Relaxed crystal structures

BaBiO3 (P21/c), relaxed in r2SCAN:
{"group": "P2_1/c", "cell": {"a": 6.2, "b": 6.154, "c": 10.645, "beta": 125.31}, "sites": [["Ba", "4e", 0.243, 0.0102, 0.7491], ["Bi", "2a", 0, 0, 0], ["Bi", "2d", 0.5, 0, 0.5], ["O", "4e", 0.1872, 0.2456, 0.461], ["O", "4e", 0.2126, 0.7296, 0.4616], ["O", "4e", 0.3103, 0.0071, 0.2395]]}

LiSr2Bi2O6 (P21), relaxed in r2SCAN:
{"group": "P2_1", "cell": {"a": 5.923, "b": 6.511, "c": 8.729, "beta": 93.27}, "sites": [["Li", "2a", 0.102, 0, 0.0958], ["Sr", "2a", 0.231, 0.8541, 0.4841], ["Sr", "2a", 0.3281, 0.6791, 0.9614], ["Bi", "2a", 0.2208, 0.3187, 0.2668], ["Bi", "2a", 0.2766, 0.2668, 0.7424], ["O", "2a", 0.0308, 0.5661, 0.3453], ["O", "2a", 0.0605, 0.5709, 0.7147], ["O", "2a", 0.095, 0.3122, 0.0162], ["O", "2a", 0.3725, 0.2343, 0.51], ["O", "2a", 0.4099, 0.9436, 0.1742], ["O", "2a", 0.4668, 0.9772, 0.8035]]}
